Relaxed structures: Pnma NiSi(001) on Pnma BaCl2(100)

8 cells of NiSi(001) on 3 of BaCl2(100), with [2-10] along [011]; the film is strained by +0.1% and −2.2% in the plane and +1.3% along its normal. The learned potential PET-MAD placed the film on the substrate, for up to three pairs of terminations. DFT then relaxed up to 6 Å on each side of the interface, with the rest of the substrate held and the rest of the film rigid, and the same atoms of each slab alone.

The interface (30 Ba, 60 Cl, 80 Ni and 80 Si atoms), relaxed in r2SCAN+rVV10:
250
Lattice="4.7076 9.4223 0 -9.4152 9.4223 0 0 0 46.08" pbc="T T F"
Cl 1.181 3.008 6.56
Cl -3.526 12.431 6.56
Cl 1.181 12.431 6.56
Cl -8.237 8.67 6.811
Cl -3.53 8.67 6.811
Cl 1.178 8.67 6.811
Ba -1.179 1.213 7.784
Ba -5.886 10.636 7.784
Ba -1.179 10.636 7.784
Ba -3.532 5.857 8.058
Ba 1.175 5.857 8.058
Ba -3.532 15.279 8.058
Cl -1.179 4.163 8.856
Cl -5.887 13.586 8.856
Cl -1.179 13.586 8.856
Cl -5.882 7.834 9.592
Cl -1.174 7.834 9.592
Cl 3.533 7.834 9.592
Cl -8.238 11.003 10.144
Cl -3.53 11.003 10.144
Cl 1.178 11.003 10.144
Cl -3.531 5.383 11.096
Cl 1.177 5.383 11.096
Cl -3.531 14.805 11.096
Ba -1.177 3.592 11.905
Ba -8.238 8.303 11.888
Ba -3.531 8.303 11.888
Ba 1.177 8.303 11.888
Ba -5.884 13.014 11.905
Ba -1.177 13.014 11.905
Cl -5.884 10.074 12.728
Cl -1.177 10.074 12.728
Cl 3.531 10.074 12.728
Cl -5.884 6.326 13.621
Cl -1.177 6.326 13.621
Cl -5.884 15.748 13.621
Cl 1.177 3.096 14.084
Cl -3.531 12.519 14.084
Cl 1.177 12.519 14.084
Cl -8.238 8.771 14.977
Cl -3.531 8.771 14.977
Cl 1.177 8.771 14.977
Ba -3.531 5.831 15.8
Ba 1.177 5.831 15.8
Ba -5.884 10.542 15.816
Ba -1.177 10.542 15.816
Ba 3.531 10.542 15.816
Ba -3.531 15.253 15.8
Cl -1.177 4.059 16.64
Cl -5.884 13.482 16.64
Cl -1.177 13.482 16.64
Cl -5.884 7.808 17.533
Cl -1.177 7.808 17.533
Cl 3.531 7.808 17.533
Cl -8.238 11.037 17.995
Cl -3.531 11.037 17.995
Cl 1.177 11.037 17.995
Cl -3.531 5.363 18.889
Cl 1.177 5.363 18.889
Cl -3.531 14.785 18.889
Ba -1.177 3.592 19.728
Ba -8.238 8.303 19.711
Ba -3.531 8.303 19.711
Ba 1.177 8.303 19.711
Ba -5.884 13.014 19.728
Ba -1.177 13.014 19.728
Cl 3.522 10.068 20.527
Cl -5.87 10.065 20.595
Cl -1.186 10.111 20.556
Cl -5.886 6.288 21.444
Cl -1.228 6.282 21.413
Cl -5.884 15.71 21.419
Cl 1.184 3.065 21.871
Cl -3.634 12.534 22.048
Cl 1.213 12.496 22.029
Cl 1.085 8.748 22.684
Cl -8.25 8.737 22.771
Cl -3.404 8.862 22.856
Ba 1.109 5.819 23.489
Ba -3.503 5.822 23.609
Ba 3.471 10.344 23.642
Ba -5.889 10.548 23.691
Ba -1.044 10.62 23.75
Ba -3.644 15.184 23.738
Cl -0.924 3.836 24.576
Cl -5.83 7.623 24.727
Cl -1.272 13.592 24.656
Cl 3.339 7.39 24.832
Cl -6.249 13.369 24.755
Cl -1.064 7.446 25.268
Si 1.308 10.226 26.303
Si -8.556 9.849 26.586
Si -0.889 3.26 26.843
Si -3.575 5.051 26.826
Si -2.435 10.902 26.803
Si 2.403 6.757 26.919
Si -5.77 7.778 27.017
Ni -2.009 8.758 27.224
Ni 0.146 6.628 27.292
Ni 3.464 10.471 27.259
Ni 1.603 12.346 27.329
Ni -6.898 13.882 27.268
Ni -1.034 14.87 27.347
Ni -4.524 11.379 27.384
Ni -3.329 17.21 27.415
Si -4.564 13.629 27.452
Ni -6.541 9.762 27.779
Ni 0.888 2.355 27.865
Ni -3.866 7.022 27.934
Ni -0.378 10.724 27.866
Ni 1.752 8.594 27.954
Ni -2.568 12.873 27.96
Ni -1.708 4.921 28.072
Ni -5.179 15.614 28.056
Si -4.1 9.319 28.178
Si 4.064 8.454 28.34
Si 0.579 4.685 28.38
Si -0.355 12.949 28.44
Si -6.382 11.939 28.497
Si -2.902 15.279 28.462
Si -1.645 7.092 28.617
Si 1.81 10.689 28.756
Si -1.611 9.53 29.345
Si 0.729 7.245 29.437
Si -0.386 1.373 29.456
Si -5.141 6.011 29.481
Si -7.451 8.455 29.468
Si -3.886 11.876 29.51
Si -6.35 14.337 29.488
Si -2.742 3.692 29.584
Ni -5.169 8.322 30.021
Ni -4.058 14.178 30.05
Ni -0.456 3.621 30.107
Ni -2.887 5.967 30.126
Ni 2.992 7.218 30.058
Ni 0.613 9.489 30.131
Ni -7.539 10.689 30.083
Ni -1.601 11.779 30.068
Ni 1.25 5.405 30.717
Ni -3.392 10.042 30.719
Ni -5.794 12.439 30.725
Ni -2.27 15.976 30.706
Ni -4.622 18.347 30.702
Ni -1.116 7.727 30.767
Ni 2.465 11.246 30.825
Ni 0.07 13.605 30.751
Si -5.688 10.143 31.322
Si -2.198 13.672 31.312
Si -4.565 16.057 31.312
Si 1.351 3.098 31.358
Si -1.017 5.447 31.354
Si -3.394 7.81 31.365
Si 2.503 8.982 31.371
Si 0.171 11.328 31.39
Si -1.105 2.996 32.279
Si -3.459 5.352 32.279
Si 2.426 6.529 32.279
Si -5.813 7.707 32.279
Si 0.072 8.885 32.279
Si -8.166 10.063 32.279
Si -2.282 11.241 32.279
Si -4.636 13.596 32.279
Ni 0.148 6.608 32.895
Ni -2.205 8.963 32.895
Ni 3.679 10.141 32.895
Ni -4.559 11.319 32.895
Ni 1.325 12.497 32.895
Ni -6.913 13.675 32.895
Ni -1.028 14.852 32.895
Ni -3.382 17.208 32.895
Ni 0.736 2.486 33.559
Ni -1.618 4.841 33.559
Ni -3.972 7.197 33.559
Ni 1.913 8.374 33.559
Ni -6.326 9.552 33.559
Ni -0.441 10.73 33.559
Ni -2.795 13.086 33.559
Ni -5.149 15.441 33.559
Si 0.66 4.763 34.173
Si -1.694 7.119 34.173
Si -4.048 9.475 34.173
Si 1.837 10.652 34.173
Si -6.402 11.83 34.173
Si -0.517 13.008 34.173
Si -2.871 15.363 34.173
Si -5.225 17.719 34.173
Si -0.425 1.323 35.091
Si -2.779 3.679 35.091
Si -5.133 6.034 35.091
Si 0.752 7.212 35.091
Si -7.487 8.39 35.091
Si -1.602 9.568 35.091
Si -3.956 11.923 35.091
Si -6.31 14.279 35.091
Ni -0.506 3.599 35.709
Ni -2.86 5.955 35.709
Ni 3.025 7.132 35.709
Ni -5.214 8.31 35.709
Ni 0.671 9.488 35.709
Ni -7.568 10.666 35.709
Ni -1.683 11.844 35.709
Ni -4.037 14.199 35.709
Ni 1.272 5.377 36.353
Ni -1.082 7.733 36.353
Ni -3.435 10.088 36.353
Ni 2.449 11.266 36.353
Ni -5.789 12.444 36.353
Ni 0.095 13.622 36.353
Ni -2.259 15.977 36.353
Ni -4.612 18.333 36.353
Si 1.354 3.105 36.933
Si -1 5.46 36.933
Si -3.353 7.816 36.933
Si 2.531 8.994 36.933
Si -5.707 10.172 36.933
Si 0.177 11.349 36.933
Si -2.177 13.705 36.933
Si -4.53 16.061 36.933
Si -1.103 3 37.953
Si -3.457 5.356 37.953
Si 2.428 6.533 37.953
Si -5.811 7.711 37.953
Si 0.074 8.889 37.953
Si -8.164 10.067 37.953
Si -2.28 11.245 37.953
Si -4.634 13.6 37.953
Ni 0.176 6.636 38.445
Ni -2.178 8.992 38.445
Ni 3.707 10.17 38.445
Ni -4.532 11.347 38.445
Ni 1.353 12.525 38.445
Ni -6.886 13.703 38.445
Ni -1.001 14.881 38.445
Ni -3.355 17.236 38.445
Ni 0.793 2.543 39.098
Ni -1.56 4.898 39.098
Ni -3.914 7.254 39.098
Ni 1.97 8.432 39.098
Ni -6.268 9.609 39.098
Ni -0.384 10.787 39.098
Ni -2.737 13.143 39.098
Ni -5.091 15.498 39.098
Si 0.652 4.76 39.551
Si -1.702 7.116 39.551
Si -4.055 9.471 39.551
Si 1.829 10.649 39.551
Si -6.409 11.827 39.551
Si -0.525 13.005 39.551
Si -2.878 15.36 39.551
Si -5.232 17.716 39.551

The strained slab of Pnma NiSi(001) alone (80 Ni and 80 Si atoms), relaxed in r2SCAN+rVV10:
160
Lattice="4.7076 9.4223 0 -9.4152 9.4223 0 0 0 25.92" pbc="T T F"
Si -3.79 4.999 6.503
Si -0.242 8.55 6.473
Si -8.498 9.711 6.503
Si -4.95 13.262 6.473
Si -0.96 3.123 6.819
Si -5.669 7.833 6.824
Si 2.582 6.667 6.865
Si -2.126 11.378 6.866
Ni 3.572 10.3 7.135
Ni 1.503 12.368 7.137
Ni -1.135 15.01 7.135
Ni -3.206 17.08 7.137
Ni 0.34 6.491 7.162
Ni -2.302 9.133 7.163
Ni -4.368 11.202 7.162
Ni -7.01 13.844 7.163
Ni 0.921 2.265 7.675
Ni -1.815 5.004 7.679
Ni -3.786 6.976 7.674
Ni 1.715 8.546 7.681
Ni -6.524 9.716 7.679
Ni -0.247 10.508 7.677
Ni -2.993 13.258 7.681
Ni -4.955 15.22 7.677
Si -0.577 12.929 8.072
Si -5.285 17.641 8.072
Si 0.5 4.584 8.262
Si -1.61 7.182 8.262
Si -4.207 9.296 8.263
Si -6.318 11.894 8.262
Si 1.862 10.657 8.479
Si -2.845 15.368 8.478
Si -0.386 1.295 9.27
Si -2.791 3.698 9.27
Si -5.093 6.006 9.27
Si 0.775 7.218 9.285
Si -7.5 8.409 9.271
Si -1.578 9.573 9.284
Si -3.933 11.93 9.285
Si -6.285 14.285 9.284
Ni 3.039 7.129 9.832
Ni -1.669 11.84 9.832
Ni -0.527 3.563 9.916
Ni -2.848 5.947 9.907
Ni -5.235 8.274 9.915
Ni 0.66 9.46 9.937
Ni -7.556 10.659 9.907
Ni -4.047 14.171 9.937
Ni 1.259 5.345 10.53
Ni -1.098 7.698 10.542
Ni -3.448 10.056 10.53
Ni -5.806 12.41 10.542
Ni 0.078 13.587 10.538
Ni -4.63 18.299 10.538
Ni 2.442 11.239 10.585
Ni -2.265 15.95 10.584
Si 1.329 3.07 11.161
Si -1.017 5.42 11.162
Si -3.378 7.781 11.161
Si 2.52 8.942 11.161
Si -5.725 10.131 11.162
Si 0.144 11.322 11.159
Si -2.188 13.653 11.161
Si -4.563 16.033 11.159
Si -1.113 2.968 12.093
Si -3.467 5.324 12.093
Si 2.417 6.502 12.093
Si -5.821 7.679 12.093
Si 0.064 8.857 12.093
Si -8.175 10.035 12.093
Si -2.29 11.213 12.093
Si -4.644 13.568 12.093
Ni 0.14 6.58 12.709
Ni -2.214 8.936 12.709
Ni 3.671 10.113 12.709
Ni -4.567 11.291 12.709
Ni 1.317 12.469 12.709
Ni -6.921 13.647 12.709
Ni -1.037 14.825 12.709
Ni -3.39 17.18 12.709
Ni 0.728 2.458 13.372
Ni -1.626 4.813 13.372
Ni -3.98 7.169 13.372
Ni 1.904 8.347 13.372
Ni -6.334 9.525 13.372
Ni -0.449 10.702 13.372
Ni -2.803 13.058 13.372
Ni -5.157 15.414 13.372
Si 0.651 4.736 13.987
Si -1.702 7.091 13.987
Si -4.056 9.447 13.987
Si 1.828 10.625 13.987
Si -6.41 11.802 13.987
Si -0.525 12.98 13.987
Si -2.879 15.336 13.987
Si -5.233 17.691 13.987
Si -0.433 1.296 14.905
Si -2.787 3.651 14.905
Si -5.141 6.007 14.905
Si 0.744 7.184 14.905
Si -7.495 8.362 14.905
Si -1.61 9.54 14.905
Si -3.964 11.896 14.905
Si -6.318 14.251 14.905
Ni -0.514 3.571 15.523
Ni -2.868 5.927 15.523
Ni 3.016 7.105 15.523
Ni -5.222 8.283 15.523
Ni 0.663 9.46 15.523
Ni -7.576 10.638 15.523
Ni -1.691 11.816 15.523
Ni -4.045 14.171 15.523
Ni 1.264 5.35 16.167
Ni -1.09 7.705 16.167
Ni -3.444 10.061 16.167
Ni 2.441 11.239 16.167
Ni -5.797 12.416 16.167
Ni 0.087 13.594 16.167
Ni -2.267 15.95 16.167
Ni -4.621 18.305 16.167
Si 1.346 3.077 16.747
Si -1.008 5.433 16.747
Si -3.362 7.788 16.747
Si 2.523 8.966 16.747
Si -5.716 10.144 16.747
Si 0.169 11.322 16.747
Si -2.185 13.677 16.747
Si -4.539 16.033 16.747
Si -1.111 2.972 17.767
Si -3.465 5.328 17.767
Si 2.419 6.506 17.767
Si -5.819 7.684 17.767
Si 0.066 8.861 17.767
Si -8.173 10.039 17.767
Si -2.288 11.217 17.767
Si -4.642 13.572 17.767
Ni 0.168 6.609 18.259
Ni -2.186 8.964 18.259
Ni 3.698 10.142 18.259
Ni -4.54 11.32 18.259
Ni 1.345 12.498 18.259
Ni -6.894 13.675 18.259
Ni -1.009 14.853 18.259
Ni -3.363 17.209 18.259
Ni 0.785 2.515 18.912
Ni -1.569 4.87 18.912
Ni -3.922 7.226 18.912
Ni 1.962 8.404 18.912
Ni -6.276 9.582 18.912
Ni -0.392 10.759 18.912
Ni -2.746 13.115 18.912
Ni -5.099 15.471 18.912
Si 0.644 4.732 19.365
Si -1.71 7.088 19.365
Si -4.063 9.444 19.365
Si 1.821 10.621 19.365
Si -6.417 11.799 19.365
Si -0.533 12.977 19.365
Si -2.887 15.332 19.365
Si -5.24 17.688 19.365
